Relaxed structures from a DFT study of these cases:
- bis(ethylbenzene)molybdenum adsorbed on a full inhibitor layer of (dimethylamino)trimethylsilane (bound by SiMe3(NMe2) + H* → SiC3H9* + C2H7N; 2.8 per nm²), less one molecule per cell, on amorphous SiO2 with 4.1 OH per nm²
- the reaction O-H* + Mo(PhEt)2 → O-Mo(PhEt)(PhEt·H)* (Mo(PhEt)2 = bis(ethylbenzene)molybdenum) at a full inhibitor layer of (dimethylamino)trimethylsilane (bound by SiMe3(NMe2) + H* → SiC3H9* + C2H7N; 2.8 per nm²), less one molecule per cell, on amorphous SiO2 with 4.1 OH per nm²
- bis(ethylbenzene)molybdenum adsorbed on a full inhibitor layer of (dimethylamino)trimethylsilane (bound by SiMe3(NMe2) + H* → SiC3H9* + C2H7N; 2.8 per nm²) on amorphous SiO2 with 4.1 OH per nm²
- the reaction O-H* + Mo(PhEt)2 → O-Mo(PhEt)(PhEt·H)* (Mo(PhEt)2 = bis(ethylbenzene)molybdenum) at a full inhibitor layer of (dimethylamino)trimethylsilane (bound by SiMe3(NMe2) + H* → SiC3H9* + C2H7N; 2.8 per nm²) on amorphous SiO2 with 4.1 OH per nm²

They can include metastable forms and reference structures, such as a clean host or a free molecule. Learned potentials proposed many of the starting structures, and made any amorphous part.

A slab (C12H44O60Si33), relaxed in r2SCAN+rVV10 with the first 34 atoms held:
149
Lattice="12.0481 0 0 -0.1842 12.0409 0 0 0 27.5" pbc="T T F"
H 6.495 8.504 6
H 1.397 2.37 6.221
H 5.891 4.253 6.189
H 11.44 11.547 6.235
O 0.269 11.591 6.618
O 0.771 2.226 6.933
O 8.161 3.645 7.092
H 10.633 4.226 7.212
Si 6.606 3.958 7.436
Si 6.571 8.685 7.449
Si 0.771 0.764 7.654
O 7.192 10.182 7.743
H 2.94 4.14 7.884
Si 9.444 3.98 8.027
O 5.941 2.668 8.148
O 7.549 7.546 8.092
O 5.076 8.57 8.086
O 2.237 0.405 8.21
O 6.488 5.182 8.481
O 9.145 0.083 8.704
O 11.695 0.874 8.784
O 9.067 5.368 8.81
O 3.884 10.753 8.875
O 9.703 2.679 8.951
Si 7.654 6.183 8.968
Si 7.948 10.878 9
Si 3.326 0.06 9.347
Si 10.2 1.178 9.301
Si 4.285 9.267 9.312
O 8.806 9.659 9.647
O 2.968 8.441 9.835
O 6.863 11.426 10.101
O 5.329 9.28 10.562
O 2.308 11.819 10.685
Si 3.013 4.296 9.327
O 3.02 5.892 9.462
O 4.472 1.162 9.663
Si 5.361 2.515 9.66
O 4.378 3.742 9.991
O 1.798 3.587 10.136
O 7.335 6.426 10.532
Si 2.855 7.02 10.575
O 6.552 2.636 10.762
O 10.349 1.11 10.91
Si 9.216 9.5 11.204
O 1.413 6.766 11.283
O 10.68 10.096 11.442
O 11.779 3.254 11.609
O 4.142 7.032 11.581
Si 1.35 3.309 11.672
O 9.061 7.974 11.673
Si 7.11 11.482 11.72
O 9.06 3.185 11.755
Si 10.469 2.369 11.939
Si 7.736 7.076 11.947
Si 4.996 8.388 11.916
Si 7.614 2.467 11.971
Si 2.011 0.3 12.13
O 7.911 0.88 12.073
O 8.179 10.352 12.095
O 2.039 1.931 12.212
O 0.302 11.909 12.37
O 6.445 7.944 12.495
O 1.816 4.567 12.618
Si 1.221 6.084 12.751
Si 11.372 10.698 12.772
O 5.901 11.247 12.777
O 4.025 9.235 12.893
O 8.134 6.014 13.091
O 2.743 11.599 13.242
O 0.213 9.45 13.292
O 7.08 2.895 13.442
O 11.795 5.944 13.419
O 10.669 1.873 13.457
O 1.903 7.226 13.703
O 10.269 11.32 13.802
Si 3.354 10.267 13.947
Si 1.068 8.515 14.294
H 7.604 8.618 14.398
Si 5.908 11.354 14.422
Si 10.159 0.742 14.499
H 4.192 3.162 14.649
Si 8.41 6.47 14.644
O 8.321 8.077 14.744
O 6.069 0.876 14.814
Si 7.233 1.998 14.802
H 4.85 4.794 14.839
O 2.234 9.499 14.842
O 8.628 1.174 14.851
H 1.554 1.589 14.993
Si 11.477 6.32 14.991
O 4.506 10.749 14.958
O 7.118 10.541 15.104
O 9.901 6.104 15.163
O -0.054 7.866 15.271
C 4.379 3.963 15.37
O 7.349 5.752 15.617
H 3.404 4.301 15.731
H 7.403 4.79 15.727
H 0.928 3.039 15.783
O 10.926 0.745 15.89
C 1.346 2.047 15.966
H 9.905 10.038 16.029
O 6.96 2.976 16.066
O 0.254 5.432 16.06
H 3.013 6.706 16.2
H 1.206 10.895 16.36
H 2.305 2.163 16.469
H 6.406 7.999 16.719
Si 7.524 10.217 16.715
Si 5.463 3.383 16.767
Si 0.171 0.947 16.892
C 9.311 9.729 16.889
H 4.493 1.078 17.035
H 2.243 8.083 16.993
H 9.421 8.649 16.987
C 2.489 7.026 17.103
C 6.351 8.907 17.323
H 5.318 9.266 17.306
C 0.783 11.35 17.255
H 8.193 0.502 17.429
Si 0.992 5.972 17.47
H 6.465 0.152 17.553
H 5.998 5.669 17.607
C 4.709 1.938 17.672
H 0.074 10.642 17.689
C 7.276 11.778 17.694
H 9.727 10.207 17.781
H 2.306 3.915 17.884
H 3.199 6.945 17.932
C 5.779 4.696 18.043
H 11.503 7.853 17.966
H 1.605 11.482 17.966
H 3.768 2.273 18.118
H 10.974 2.567 18.309
C 1.563 4.492 18.435
H 6.593 8.63 18.353
H 5.348 1.618 18.497
C 11.494 1.621 18.469
C 11.784 6.923 18.463
H 10.876 6.335 18.622
H 0.745 3.826 18.699
H 6.616 4.416 18.689
H 4.894 4.79 18.678
H 10.758 0.901 18.84
H 7.394 11.557 18.759
H 0.193 1.759 19.252
H 2.029 4.838 19.361
H 0.143 7.179 19.445

A slab (C28H64MoO60Si33), relaxed in r2SCAN+rVV10 with the first 34 atoms held:
186
Lattice="12.0481 0 0 -0.1842 12.0409 0 0 0 32.5" pbc="T T F"
H 6.495 8.504 6
H 1.397 2.37 6.221
H 5.891 4.253 6.189
H 11.44 11.547 6.236
O 0.269 11.591 6.618
O 0.771 2.226 6.933
O 8.161 3.645 7.092
H 10.633 4.226 7.212
Si 6.606 3.958 7.436
Si 6.571 8.685 7.449
Si 0.771 0.764 7.654
O 7.192 10.182 7.744
H 2.94 4.14 7.884
Si 9.444 3.98 8.027
O 5.941 2.668 8.148
O 7.549 7.546 8.092
O 5.076 8.57 8.086
O 2.237 0.405 8.21
O 6.488 5.182 8.481
O 9.145 0.083 8.704
O 11.695 0.874 8.784
O 9.067 5.368 8.81
O 3.884 10.753 8.875
O 9.703 2.679 8.951
Si 7.654 6.183 8.968
Si 7.948 10.878 9.001
Si 3.326 0.06 9.347
Si 10.2 1.178 9.301
Si 4.285 9.267 9.312
O 8.806 9.659 9.647
O 2.968 8.441 9.835
O 6.863 11.426 10.101
O 5.329 9.28 10.562
O 2.308 11.819 10.685
Si 2.992 4.308 9.323
O 2.998 5.903 9.447
O 4.467 1.166 9.661
Si 5.343 2.527 9.651
O 4.353 3.747 9.985
O 1.77 3.62 10.137
O 7.394 6.418 10.562
Si 2.84 7.021 10.572
O 6.537 2.671 10.737
O 10.312 1.108 10.915
Si 9.227 9.509 11.211
O 1.389 6.777 11.271
O 10.693 10.11 11.454
O 11.758 3.242 11.6
O 4.135 7.014 11.566
O 9.034 3.201 11.719
Si 1.327 3.333 11.672
Si 7.118 11.486 11.702
O 9.034 8.007 11.765
Si 10.434 2.381 11.93
Si 4.971 8.387 11.899
Si 7.579 2.509 11.957
Si 7.71 7.079 12.008
Si 2.009 0.338 12.12
O 7.819 0.912 12.098
O 8.248 10.426 12.093
O 2.061 1.971 12.2
O 0.275 12.016 12.335
O 6.415 7.964 12.491
O 1.744 4.596 12.631
O 5.907 11.076 12.686
Si 1.169 6.122 12.75
O 3.934 9.235 12.801
Si 11.371 10.788 12.76
O 8.035 6.083 13.249
O 0.306 9.593 13.237
O 2.722 11.627 13.248
O 7.049 3.002 13.407
O 11.746 6.024 13.44
O 10.599 1.925 13.464
O 1.865 7.272 13.68
O 10.283 11.394 13.83
Si 3.355 10.269 13.896
H 4.057 2.928 14.08
Si 1.086 8.606 14.244
Si 5.916 11.313 14.308
Si 10.059 0.813 14.511
O 5.975 0.858 14.45
H 7.618 8.629 14.588
Si 7.082 2.006 14.704
H 4.625 4.498 14.65
O 8.516 1.247 14.82
Si 8.268 6.428 14.845
O 2.29 9.496 14.838
C 4.068 3.602 14.941
O 4.558 10.665 14.874
Si 11.444 6.514 14.988
H 3.035 3.889 15.139
O 7.165 10.686 15.105
H 1.435 2.022 15.235
O 9.864 6.442 15.153
O 7.593 7.864 15.172
O -0.085 8.058 15.207
H 1.047 11.348 15.478
H 3.665 0.664 15.917
O 7.642 5.422 15.941
O 10.734 0.89 15.951
O 6.527 2.73 16.03
H 0.527 3.229 16.146
O 0.251 5.701 16.094
H 3.396 5.919 16.14
H 2.939 7.621 16.121
H 9.775 10.209 16.116
C 1.079 2.295 16.235
Si 4.884 2.79 16.406
C 0.747 11.342 16.525
H 10.558 4.057 16.587
C 2.923 6.711 16.72
H 0.101 10.476 16.688
C 4.2 1.082 16.767
H 1.963 2.479 16.843
H 9.266 8.68 16.797
Si 7.449 10.48 16.763
Si 0.053 0.885 16.878
H 5.744 8.665 16.915
C 9.168 9.757 16.906
H 4.986 0.376 17.033
H 8.647 2.615 16.99
H 1.658 11.205 17.113
Si 1.225 6.275 17.346
H 5.082 10.255 17.27
C 5.946 9.605 17.427
H 8.732 0.533 17.494
H 6.987 0.773 17.508
H 3.514 1.123 17.615
C 10.34 3.925 17.648
H 3.545 6.912 17.599
C 7.777 0.047 17.688
H 7.807 7.669 17.659
C 8.987 3.268 17.778
H 4.36 4.765 17.838
Mo 7.999 5.2 17.839
H 5.689 6.351 17.801
H 11.537 8.043 17.882
H 1.118 8.69 17.856
H 9.613 10.061 17.858
C 4.681 3.739 17.992
H 11.188 3.368 18.072
H 10.749 6.101 18.107
C 0.523 7.823 18.149
H 1.714 3.999 18.258
C 10.104 5.259 18.314
H 6.027 9.412 18.497
H 3.932 3.25 18.618
H 5.617 3.767 18.553
C 7.52 7.258 18.624
C 11.605 0.925 18.677
C 1.391 4.959 18.655
C 6.345 6.404 18.672
H 7.565 11.831 18.753
H 10.669 1.457 18.853
C 8.222 3.295 18.974
H 11.296 11.94 19.036
H 7.435 2.578 19.17
H 0.463 4.805 19.206
H 0.574 7.734 19.238
H 0.331 1.394 19.292
H 2.151 5.296 19.367
C 9.578 5.207 19.651
H 8.578 8.837 19.671
C 7.827 8.059 19.761
C 8.594 4.255 19.95
H 4.873 5.548 20.026
C 5.72 6.223 19.953
H 9.909 7.208 20.342
H 11.185 6.073 20.663
C 10.094 6.184 20.672
H 8.049 4.315 20.883
C 7.155 7.89 20.935
C 6.116 6.914 21.063
H 7.405 8.505 21.794
H 3.729 8.051 21.946
C 9.598 5.985 22.095
H 8.518 6.117 22.169
H 4.823 5.839 22.372
C 5.414 6.759 22.384
H 9.841 4.984 22.459
C 4.508 7.949 22.705
H 5.075 8.881 22.721
H 10.068 6.708 22.763
H 6.154 6.646 23.185
H 4.027 7.83 23.678

A slab (C28H64MoO60Si33), relaxed in r2SCAN+rVV10 with the first 34 atoms held:
186
Lattice="12.0481 0 0 -0.1842 12.0409 0 0 0 32.5" pbc="T T F"
H 6.495 8.504 6
H 1.397 2.37 6.221
H 5.891 4.253 6.189
H 11.44 11.547 6.236
O 0.269 11.591 6.618
O 0.771 2.226 6.933
O 8.161 3.645 7.092
H 10.633 4.226 7.212
Si 6.606 3.958 7.436
Si 6.571 8.685 7.449
Si 0.771 0.764 7.654
O 7.192 10.182 7.744
H 2.94 4.14 7.884
Si 9.444 3.98 8.027
O 5.941 2.668 8.148
O 7.549 7.546 8.092
O 5.076 8.57 8.086
O 2.237 0.405 8.21
O 6.488 5.182 8.481
O 9.145 0.083 8.704
O 11.695 0.874 8.784
O 9.067 5.368 8.81
O 3.884 10.753 8.875
O 9.703 2.679 8.951
Si 7.654 6.183 8.968
Si 7.948 10.878 9.001
Si 3.326 0.06 9.347
Si 10.2 1.178 9.301
Si 4.285 9.267 9.312
O 8.806 9.659 9.647
O 2.968 8.441 9.835
O 6.863 11.426 10.101
O 5.329 9.28 10.562
O 2.308 11.819 10.685
Si 2.992 4.309 9.323
O 3.001 5.904 9.446
O 4.467 1.165 9.662
Si 5.342 2.527 9.65
O 4.352 3.746 9.985
O 1.769 3.625 10.138
O 7.394 6.417 10.564
Si 2.84 7.021 10.571
O 6.536 2.671 10.736
O 10.31 1.106 10.914
Si 9.226 9.507 11.212
O 1.388 6.778 11.268
O 10.692 10.107 11.454
O 11.756 3.241 11.597
O 4.134 7.014 11.568
O 9.034 3.201 11.716
Si 1.324 3.335 11.672
Si 7.119 11.486 11.702
O 9.032 8.005 11.768
Si 10.433 2.38 11.929
Si 4.971 8.387 11.899
Si 7.579 2.51 11.955
Si 7.709 7.075 12.013
Si 2.007 0.34 12.118
O 7.819 0.913 12.097
O 8.249 10.426 12.093
O 2.059 1.973 12.199
O 0.271 12.02 12.33
O 6.414 7.965 12.491
O 1.734 4.598 12.635
Si 1.161 6.126 12.747
O 5.907 11.077 12.685
O 3.933 9.237 12.799
Si 11.372 10.789 12.756
O 0.316 9.599 13.23
O 2.717 11.629 13.248
O 8.026 6.082 13.257
O 7.052 3.003 13.405
O 11.734 6.04 13.428
O 10.597 1.924 13.463
O 1.861 7.272 13.678
O 10.285 11.392 13.829
Si 3.353 10.272 13.893
H 4.076 2.952 14.073
Si 1.088 8.61 14.24
Si 5.914 11.317 14.306
O 5.973 0.863 14.446
Si 10.058 0.81 14.508
H 7.584 8.61 14.572
Si 7.084 2.007 14.7
H 4.646 4.518 14.65
O 8.515 1.242 14.82
O 2.293 9.495 14.838
C 4.083 3.624 14.935
Si 8.252 6.424 14.86
O 4.554 10.672 14.87
Si 11.432 6.53 14.976
H 3.049 3.914 15.124
O 7.159 10.692 15.108
H 1.43 2.017 15.167
O 9.855 6.472 15.151
O 7.564 7.86 15.174
O -0.088 8.071 15.202
H 1.047 11.347 15.466
H 3.678 0.67 15.9
O 10.735 0.887 15.949
O 6.53 2.728 16.027
O 7.653 5.421 15.962
H 0.513 3.236 16.053
O 0.248 5.708 16.072
H 3.406 5.905 16.141
H 2.948 7.606 16.113
C 1.077 2.311 16.162
H 9.782 10.309 16.245
Si 4.89 2.801 16.398
H 10.487 4.08 16.484
C 0.759 11.359 16.517
C 2.927 6.698 16.714
H 9.258 8.698 16.691
H 0.111 10.499 16.699
C 4.187 1.102 16.76
H 1.962 2.523 16.758
Si 7.425 10.478 16.766
Si 0.07 0.908 16.851
H 5.699 8.679 16.91
C 9.138 9.75 16.931
H 8.66 2.532 16.986
H 4.964 0.4 17.063
H 1.675 11.227 17.097
H 5.049 10.281 17.235
Si 1.223 6.268 17.327
C 5.903 9.623 17.415
H 8.734 0.499 17.545
H 6.996 0.788 17.494
H 3.474 1.159 17.585
C 10.315 3.933 17.551
H 3.541 6.902 17.599
C 7.759 0.04 17.702
C 8.992 3.227 17.737
H 7.803 7.696 17.687
H 4.382 4.769 17.846
H 5.714 6.33 17.777
H 1.111 8.687 17.805
H 11.188 3.388 17.937
Mo 8.009 5.17 17.889
H 11.538 8.028 17.912
H 9.522 9.937 17.938
C 4.711 3.744 17.991
H 10.716 6.114 17.998
C 0.537 7.819 18.136
H 1.711 3.986 18.224
C 10.103 5.261 18.248
H 5.657 3.769 18.538
H 5.964 9.444 18.489
H 3.975 3.252 18.632
C 1.372 4.939 18.626
C 7.456 7.326 18.646
C 11.654 0.982 18.658
C 6.316 6.453 18.677
H 10.733 1.534 18.848
H 7.499 11.823 18.765
C 8.313 3.241 18.983
H 11.33 12.003 19.029
H 7.532 2.525 19.207
H 0.434 4.769 19.156
H 0.637 7.746 19.222
H 0.402 1.438 19.253
H 2.114 5.272 19.358
C 9.619 5.215 19.602
H 8.54 8.844 19.736
C 7.779 8.074 19.799
C 8.685 4.218 19.94
C 5.683 6.235 19.938
H 4.839 5.555 19.987
H 9.924 7.231 20.263
H 11.229 6.127 20.582
C 10.135 6.214 20.603
H 8.168 4.263 20.889
C 7.105 7.873 20.976
C 6.072 6.903 21.073
H 3.639 7.952 21.931
H 7.363 8.459 21.853
C 9.662 6.023 22.035
H 8.58 6.121 22.12
H 9.943 5.037 22.412
H 4.796 5.77 22.351
C 5.357 6.708 22.381
H 10.116 6.772 22.686
C 4.407 7.865 22.702
H 4.946 8.813 22.74
H 6.09 6.61 23.19
H 3.914 7.717 23.664

A slab (C25H56MoO60Si32), relaxed in r2SCAN+rVV10 with the first 34 atoms held:
174
Lattice="12.0481 0 0 -0.1842 12.0409 0 0 0 30" pbc="T T F"
H 6.495 8.504 6
H 1.397 2.37 6.221
H 5.891 4.253 6.189
H 11.44 11.547 6.236
O 0.269 11.591 6.618
O 0.771 2.226 6.933
O 8.161 3.645 7.092
H 10.633 4.226 7.212
Si 6.606 3.958 7.436
Si 6.571 8.685 7.449
Si 0.771 0.764 7.654
O 7.192 10.182 7.744
H 2.94 4.14 7.884
Si 9.444 3.98 8.027
O 5.941 2.668 8.148
O 7.549 7.546 8.092
O 5.076 8.57 8.086
O 2.237 0.405 8.21
O 6.488 5.182 8.481
O 9.145 0.083 8.704
O 11.695 0.874 8.784
O 9.067 5.368 8.81
O 3.884 10.753 8.875
O 9.703 2.679 8.951
Si 7.654 6.183 8.968
Si 7.948 10.878 9.001
Si 3.326 0.06 9.346
Si 10.2 1.178 9.301
Si 4.285 9.267 9.312
O 8.806 9.659 9.647
O 2.968 8.441 9.835
O 6.863 11.426 10.101
O 5.329 9.28 10.562
O 2.308 11.819 10.685
Si 3.013 4.302 9.33
O 3.03 5.897 9.465
O 4.471 1.162 9.661
Si 5.358 2.515 9.658
O 4.376 3.742 9.99
O 1.798 3.611 10.153
O 7.288 6.45 10.517
Si 2.858 7.023 10.578
O 6.543 2.635 10.766
O 10.34 1.093 10.906
Si 9.218 9.471 11.206
O 1.417 6.787 11.283
O 10.707 9.991 11.473
O 11.742 3.271 11.566
O 4.139 7.043 11.589
O 9.051 3.18 11.739
Si 1.31 3.326 11.675
O 9.008 7.955 11.701
Si 7.121 11.47 11.718
Si 10.457 2.363 11.918
Si 7.666 7.08 11.944
Si 4.97 8.412 11.923
Si 7.611 2.458 11.966
Si 1.995 0.298 12.129
O 7.905 0.874 12.073
O 8.214 10.365 12.087
O 1.976 1.932 12.209
O 0.307 11.838 12.354
O 6.411 7.973 12.529
O 1.718 4.585 12.646
Si 1.19 6.131 12.756
Si 11.397 10.623 12.793
O 5.923 11.204 12.78
O 3.987 9.262 12.882
O 7.971 5.96 13.059
O 2.738 11.628 13.257
O 10.693 1.852 13.422
O 11.731 6.135 13.354
O 0.234 9.393 13.363
O 7.109 2.869 13.451
O 1.956 7.212 13.717
O 10.294 11.273 13.804
Si 3.353 10.297 13.96
Si 1.149 8.495 14.357
Si 5.935 11.322 14.425
Si 10.233 0.709 14.473
Si 8.339 6.194 14.631
H 4.296 3.581 14.666
H 5.366 4.988 14.701
O 9.701 7.076 14.704
O 6.113 0.848 14.797
O 8.7 1.122 14.845
Si 7.298 1.936 14.782
H 6.643 7.615 14.841
Si 11.229 6.584 14.861
O 2.277 9.515 14.896
H 0.606 3.287 14.998
O 4.521 10.753 14.957
H 1.799 1.991 15.181
O 7.117 10.52 15.151
C 4.729 4.348 15.315
O 8.719 4.835 15.412
O 7.114 6.959 15.367
O 0.115 7.814 15.399
C 1.14 2.675 15.726
H 8.053 4.178 15.709
H 3.909 4.962 15.696
O 11.12 0.732 15.8
O 11.374 5.383 15.929
H 10.566 4.852 16.001
O 7.08 2.898 16.064
H 1.773 3.344 16.314
H 9.291 8.665 16.397
H 9.961 10.297 16.384
Si 5.663 3.577 16.726
H 1.788 5.709 16.734
H 4.379 1.449 16.843
Si -0.027 1.704 16.798
Si 7.52 10.342 16.776
C 9.228 9.646 16.866
H 3.431 7.583 17.046
H 10.001 3.113 17.112
H 6.243 8.232 17.194
H 8.446 0.622 17.348
H 1.445 12.005 17.386
C 4.629 2.259 17.531
H 6.802 5.629 17.536
H 5.249 9.671 17.488
H 6.699 0.447 17.558
C 6.253 9.248 17.59
C 2.283 5.852 17.687
H 11.108 7.59 17.71
H 0.68 9.485 17.679
C 7.474 11.98 17.667
C 10.802 2.742 17.759
C 0.924 0.59 17.942
H 3.693 2.727 17.856
C 3.204 6.911 17.868
H 9.524 9.543 17.914
C 6.306 4.769 17.989
H 11.265 3.603 18.243
H 5.107 1.836 18.417
H 10.325 2.135 18.533
H 0.075 11.971 18.505
H 1.266 4.181 18.636
H 7.024 4.258 18.637
H 5.491 5.145 18.612
C 11.602 7.888 18.625
C 0.48 8.961 18.607
H 1.503 1.176 18.661
H 6.477 9.183 18.659
H 7.617 11.783 18.734
C 1.976 4.99 18.774
H 10.232 5.625 18.863
C 3.791 7.124 19.14
H 4.478 7.948 19.286
Mo 1.547 7.132 19.406
H 8.608 7.452 19.369
C 10.26 6.123 19.837
C 11.327 7.179 19.82
C 1.142 9.34 19.801
H 1.859 10.153 19.79
C 2.568 5.183 20.051
C 8.887 6.73 20.141
H 8.112 5.964 20.177
C 3.476 6.261 20.223
H 3.253 2.491 20.332
H 10.507 5.361 20.583
C -0.031 7.55 21.004
C 0.893 8.627 20.998
H 1.264 3.838 21.063
H 8.899 7.253 21.1
C 3.284 3.089 21.245
C 2.275 4.238 21.182
H 3.925 6.428 21.196
H 4.3 3.474 21.352
H 11.826 7.007 21.923
H 1.414 8.899 21.908
H 3.078 2.429 22.089
H 2.287 4.793 22.123

A slab (C25H56MoO60Si32), relaxed in r2SCAN+rVV10 with the first 34 atoms held:
174
Lattice="12.0481 0 0 -0.1842 12.0409 0 0 0 30" pbc="T T F"
H 6.495 8.504 6
H 1.397 2.37 6.221
H 5.891 4.253 6.189
H 11.44 11.547 6.236
O 0.269 11.591 6.618
O 0.771 2.226 6.933
O 8.161 3.645 7.092
H 10.633 4.226 7.212
Si 6.606 3.958 7.436
Si 6.571 8.685 7.449
Si 0.771 0.764 7.654
O 7.192 10.182 7.744
H 2.94 4.14 7.884
Si 9.444 3.98 8.027
O 5.941 2.668 8.148
O 7.549 7.546 8.092
O 5.076 8.57 8.086
O 2.237 0.405 8.21
O 6.488 5.182 8.481
O 9.145 0.083 8.704
O 11.695 0.874 8.784
O 9.067 5.368 8.81
O 3.884 10.753 8.875
O 9.703 2.679 8.951
Si 7.654 6.183 8.968
Si 7.948 10.878 9.001
Si 3.326 0.06 9.346
Si 10.2 1.178 9.301
Si 4.285 9.267 9.312
O 8.806 9.659 9.647
O 2.968 8.441 9.835
O 6.863 11.426 10.101
O 5.329 9.28 10.562
O 2.308 11.819 10.685
Si 3.012 4.303 9.33
O 3.029 5.898 9.465
O 4.471 1.161 9.661
Si 5.358 2.516 9.658
O 4.375 3.742 9.99
O 1.796 3.614 10.152
O 7.289 6.451 10.517
Si 2.858 7.024 10.579
O 6.542 2.637 10.767
O 10.341 1.094 10.906
Si 9.219 9.472 11.206
O 1.416 6.79 11.284
O 10.708 9.994 11.468
O 11.742 3.272 11.567
O 4.138 7.043 11.59
O 9.05 3.181 11.74
Si 1.31 3.328 11.674
O 9.009 7.956 11.702
Si 7.121 11.47 11.719
Si 10.457 2.365 11.917
Si 7.667 7.08 11.945
Si 4.97 8.413 11.923
Si 7.61 2.459 11.967
Si 1.998 0.301 12.129
O 7.905 0.875 12.071
O 8.215 10.366 12.087
O 1.98 1.934 12.207
O 0.308 11.843 12.353
O 6.411 7.973 12.529
O 1.719 4.587 12.646
Si 1.189 6.132 12.757
Si 11.399 10.627 12.787
O 5.927 11.204 12.786
O 3.987 9.264 12.881
O 7.971 5.96 13.059
O 2.74 11.631 13.258
O 10.691 1.854 13.421
O 11.731 6.135 13.357
O 0.239 9.398 13.354
O 7.108 2.868 13.452
O 1.954 7.214 13.719
O 10.294 11.273 13.798
Si 3.355 10.299 13.959
Si 1.148 8.501 14.352
Si 5.938 11.321 14.431
Si 10.232 0.708 14.469
Si 8.341 6.192 14.631
H 4.347 3.561 14.662
H 5.346 5.019 14.748
O 9.701 7.076 14.704
O 6.111 0.848 14.803
O 8.698 1.117 14.84
Si 7.298 1.935 14.784
H 6.647 7.615 14.848
Si 11.23 6.589 14.863
O 2.275 9.52 14.894
H 0.575 3.287 14.957
O 4.524 10.748 14.959
H 1.765 1.982 15.096
O 7.12 10.523 15.161
C 4.731 4.333 15.335
O 8.728 4.833 15.409
O 7.116 6.954 15.369
O 0.108 7.829 15.393
C 1.132 2.671 15.665
H 8.065 4.175 15.709
H 3.877 4.897 15.718
O 11.118 0.731 15.797
O 11.386 5.396 15.939
H 10.582 4.859 16.014
O 7.09 2.896 16.068
H 1.792 3.336 16.226
H 9.983 10.289 16.342
H 9.304 8.662 16.396
H 1.963 6.183 16.517
Si 5.681 3.577 16.743
Si -0.003 1.7 16.773
C 9.255 9.651 16.849
Si 7.548 10.352 16.781
H 4.384 1.457 16.897
H 10.04 3.119 17.14
H 3.662 7.884 17.231
H 6.243 8.261 17.193
H 8.493 0.629 17.346
H 1.484 12.001 17.316
H 6.825 5.638 17.527
C 2.392 6.146 17.512
H 6.745 0.467 17.559
C 4.653 2.27 17.575
C 6.295 9.262 17.62
H 0.606 9.485 17.632
H 5.3 9.712 17.58
C 7.517 11.993 17.668
C 10.844 2.726 17.769
H 11.083 7.554 17.764
C 0.978 0.586 17.889
H 3.726 2.747 17.912
C 3.349 7.105 17.917
H 9.567 9.565 17.893
C 6.336 4.779 17.99
H 1.206 4.439 18.111
H 11.314 3.57 18.276
C 1.962 5.149 18.424
H 5.143 1.847 18.454
H 10.37 2.101 18.53
H 0.142 11.968 18.469
H 1.573 1.173 18.594
H 7.061 4.274 18.635
H 5.526 5.156 18.617
C 0.452 8.98 18.579
C 11.605 7.884 18.653
H 6.567 9.157 18.675
H 7.659 11.797 18.735
H 10.36 5.545 19.02
C 3.849 7.079 19.242
Mo 1.588 7.18 19.358
H 8.666 7.338 19.352
H 4.565 7.825 19.563
C 2.476 5.088 19.746
C 1.16 9.392 19.734
H 1.863 10.215 19.673
C 11.392 7.197 19.876
C 10.354 6.114 19.954
C 3.417 6.073 20.149
C 8.957 6.696 20.187
H 1.048 3.638 20.325
H 8.208 5.907 20.278
H 2.71 3.104 20.477
C 2.043 3.961 20.648
H 10.611 5.417 20.757
C 0.068 7.612 21.022
C 0.977 8.699 20.954
H 8.933 7.299 21.098
H 3.811 6.066 21.158
H 1.529 9 21.837
H -0.078 7.09 21.961
C 2.017 4.283 22.135
H 1.41 5.172 22.32
H 3.017 4.472 22.529
H 1.597 3.45 22.7
